Relaxed crystal structures

LaCd4 (I4/mmm), relaxed in r2SCAN:
{"group": "I4/mmm", "cell": {"a": 6.931, "c": 5.139}, "sites": [["La", "2a", 0, 0, 0], ["Cd", "8j", 0.199, 0.5, 0]]}

LaCdPb (P-62m), relaxed in r2SCAN:
{"group": "P-62m", "cell": {"a": 8.052, "c": 4.724}, "sites": [["La", "3f", 0.5943, 0, 0], ["Cd", "3g", 0.2466, 0, 0.5], ["Pb", "2d", "1/3", "2/3", 0.5], ["Pb", "1a", 0, 0, 0]]}

LaCd3Bi3 (P63/mmc), relaxed in r2SCAN:
{"group": "P6_3/mmc", "cell": {"a": 4.865, "c": 23.196}, "sites": [["La", "2a", 0, 0, 0], ["Cd", "4f", "1/3", "2/3", 0.1236], ["Cd", "2d", "1/3", "2/3", 0.75], ["Bi", "4f", "1/3", "2/3", 0.5788], ["Bi", "2c", "1/3", "2/3", 0.25]]}

LaCd3Bi3 (R-3), relaxed in r2SCAN:
{"group": "R-3", "cell": {"a": 8.275, "c": 22.914}, "sites": [["La", "6c", 0, 0, 0.3333], ["Cd", "18f", 0.643, 0.0021, 0.1243], ["Bi", "18f", 0.3115, -0.0005, 0.0758]]}

LaCd4Bi4 (P-3m1), relaxed in r2SCAN:
{"group": "P-3m1", "cell": {"a": 4.776, "c": 15.682}, "sites": [["La", "1a", 0, 0, 0], ["Bi", "2d", "1/3", "2/3", 0.1198], ["Cd", "2d", "2/3", "1/3", 0.1882], ["Bi", "2d", "2/3", "1/3", 0.3726], ["Cd", "2d", "1/3", "2/3", 0.4273]]}

LaCd3Bi3 (R3m), relaxed in r2SCAN:
{"group": "R3m", "cell": {"a": 4.848, "c": 34.839}, "sites": [["La", "3a", 0, 0, 0], ["Cd", "3a", 0, 0, 0.4173], ["Cd", "3a", 0, 0, 0.8218], ["Cd", "3a", 0, 0, 0.585], ["Bi", "3a", 0, 0, 0.7198], ["Bi", "3a", 0, 0, 0.5017], ["Bi", "3a", 0, 0, 0.2809]]}

La2Cd9Bi9 (Cm), relaxed in r2SCAN:
{"group": "Cm", "cell": {"a": 8.213, "b": 14.23, "c": 11.89, "beta": 103.52}, "sites": [["La", "4b", 0, 0.3339, 0], ["Bi", "2a", 0.7432, 0, 0.158], ["Bi", "4b", 0.2051, 0.1543, 0.1541], ["Cd", "2a", 0.4417, 0, 0.2517], ["Cd", "4b", 0.9051, 0.181, 0.2516], ["Cd", "2a", 0.8054, 0, 0.428], ["Cd", "4b", 0.3109, 0.1684, 0.4269], ["Bi", "2a", 0.4993, 0, 0.5142], ["Bi", "4b", 0.0079, 0.1634, 0.514], ["Cd", "2a", 0.5648, 0, 0.7674], ["Cd", "4b", 0.101, 0.1806, 0.7667], ["Bi", "2a", 0.2604, 0, 0.8522], ["Bi", "4b", 0.7978, 0.1546, 0.8555]]}

La2Cd7In2Bi9 (Cm), no spin, relaxed in r2SCAN:
{"group": "Cm", "cell": {"a": 8.293, "b": 14.296, "c": 11.668, "beta": 102.79}, "sites": [["La", "4b", 0, 0.3333, 0], ["Bi", "2a", 0.7332, 0, 0.1474], ["Bi", "4b", 0.2037, 0.1553, 0.1543], ["Cd", "2a", 0.4387, 0, 0.2489], ["Cd", "4b", 0.8935, 0.1765, 0.2427], ["Cd", "2a", 0.9069, 0, 0.418], ["Cd", "4b", 0.4201, 0.1646, 0.4215], ["Bi", "2a", 0.6106, 0, 0.5097], ["Bi", "4b", 0.1069, 0.1642, 0.4952], ["Cd", "2a", 0.5522, 0, 0.7468], ["In", "4b", 0.0898, 0.1754, 0.7418], ["Bi", "2a", 0.2611, 0, 0.8495], ["Bi", "4b", 0.79, 0.159, 0.8421]]}

La2Cd7In2Bi9 (Cm), relaxed in r2SCAN:
{"group": "Cm", "cell": {"a": 8.293, "b": 14.294, "c": 11.669, "beta": 102.76}, "sites": [["La", "4b", 0, 0.3332, 0], ["Bi", "2a", 0.7333, 0, 0.147], ["Bi", "4b", 0.2039, 0.1553, 0.1544], ["Cd", "2a", 0.4389, 0, 0.2488], ["Cd", "4b", 0.8935, 0.1765, 0.2427], ["Cd", "2a", 0.9068, 0, 0.4178], ["Cd", "4b", 0.4203, 0.1647, 0.4215], ["Bi", "2a", 0.6106, 0, 0.5096], ["Bi", "4b", 0.107, 0.1641, 0.4952], ["Cd", "2a", 0.5524, 0, 0.7467], ["In", "4b", 0.0902, 0.1754, 0.7418], ["Bi", "2a", 0.2614, 0, 0.8495], ["Bi", "4b", 0.7903, 0.159, 0.8422]]}

La2Cd9Bi8 (Pm), relaxed in r2SCAN:
{"group": "Pm", "cell": {"a": 8.322, "b": 4.802, "c": 15.956, "beta": 100.87}, "sites": [["La", "1a", 0, 0, 0], ["La", "1b", 0.4942, 0.5, -0.0079], ["Bi", "1a", 0.3816, 0, 0.1222], ["Bi", "1b", 0.8652, 0.5, 0.1131], ["Cd", "1a", 0.7524, 0, 0.1904], ["Cd", "1b", 0.2163, 0.5, 0.1812], ["Cd", "1a", 0.5002, 0, 0.3187], ["Bi", "1a", 0.8693, 0, 0.3765], ["Bi", "1b", 0.3062, 0.5, 0.3659], ["Cd", "1a", 0.2359, 0, 0.4614], ["Cd", "1b", 0.6886, 0.5, 0.4188], ["Cd", "1a", 0.861, 0, 0.5713], ["Bi", "1a", 0.2235, 0, 0.6398], ["Bi", "1b", 0.651, 0.5, 0.6041], ["Cd", "1a", 0.6099, 0, 0.7062], ["Cd", "1b", 0.0312, 0.5, 0.6732], ["Cd", "1a", 0.28, 0, 0.8369], ["Bi", "1a", 0.6349, 0, 0.8851], ["Bi", "1b", 0.0965, 0.5, 0.8714]]}

LaCd3Bi3 (Cm), relaxed in r2SCAN:
{"group": "Cm", "cell": {"a": 8.33, "b": 4.83, "c": 11.803, "beta": 103.91}, "sites": [["La", "2a", 0, 0, 0], ["Bi", "2a", 0.7184, 0, 0.1643], ["Cd", "2a", 0.4163, 0, 0.2632], ["Cd", "2a", 0.9297, 0, 0.4433], ["Bi", "2a", 0.6166, 0, 0.51], ["Cd", "2a", 0.5709, 0, 0.7453], ["Bi", "2a", 0.2771, 0, 0.8413]]}

LaCd4Bi4 (C2/m), relaxed in r2SCAN:
{"group": "C2/m", "cell": {"a": 8.346, "b": 4.727, "c": 15.427, "beta": 90.99}, "sites": [["La", "2a", 0, 0, 0], ["Bi", "4i", 0.3372, 0, 0.1213], ["Cd", "4i", 0.6758, 0, 0.1928], ["Bi", "4i", 0.593, 0, 0.3738], ["Cd", "4i", 0.2631, 0, 0.4358]]}

La2Cd7Sn2Bi9 (Cm), no spin, relaxed in r2SCAN:
{"group": "Cm", "cell": {"a": 8.357, "b": 14.412, "c": 11.65, "beta": 102.52}, "sites": [["La", "4b", 0, 0.3327, 0], ["Bi", "2a", 0.7317, 0, 0.1387], ["Bi", "4b", 0.2043, 0.1552, 0.1509], ["Cd", "2a", 0.4405, 0, 0.2446], ["Cd", "4b", 0.8885, 0.1754, 0.2344], ["Cd", "2a", 0.9134, 0, 0.4124], ["Cd", "4b", 0.4436, 0.1662, 0.416], ["Bi", "2a", 0.619, 0, 0.5039], ["Bi", "4b", 0.1206, 0.1614, 0.477], ["Cd", "2a", 0.5608, 0, 0.7418], ["Sn", "4b", 0.0902, 0.1706, 0.7274], ["Bi", "2a", 0.268, 0, 0.8457], ["Bi", "4b", 0.7887, 0.165, 0.8374]]}

La2Cd7Bi7 (Cm), relaxed in r2SCAN:
{"group": "Cm", "cell": {"a": 8.341, "b": 4.762, "c": 27.097, "beta": 95.77}, "sites": [["La", "2a", 0, 0, 0], ["Bi", "2a", 0.687, 0, 0.0712], ["Cd", "2a", 0.3674, 0, 0.1134], ["Cd", "2a", 0.8315, 0, 0.1889], ["Bi", "2a", 0.5101, 0, 0.2196], ["Cd", "2a", 0.4213, 0, 0.321], ["Bi", "2a", 0.1074, 0, 0.3597], ["La", "2a", 0.8004, 0, 0.4301], ["Bi", "2a", 0.4887, 0, 0.4986], ["Cd", "2a", 0.1651, 0, 0.5397], ["Bi", "2a", 0.2814, 0, 0.6437], ["Cd", "2a", 0.6258, 0, 0.678], ["Cd", "2a", 0.1746, 0, 0.7523], ["Bi", "2a", 0.519, 0, 0.7868], ["Cd", "2a", 0.6367, 0, 0.8902], ["Bi", "2a", 0.3127, 0, 0.9327]]}
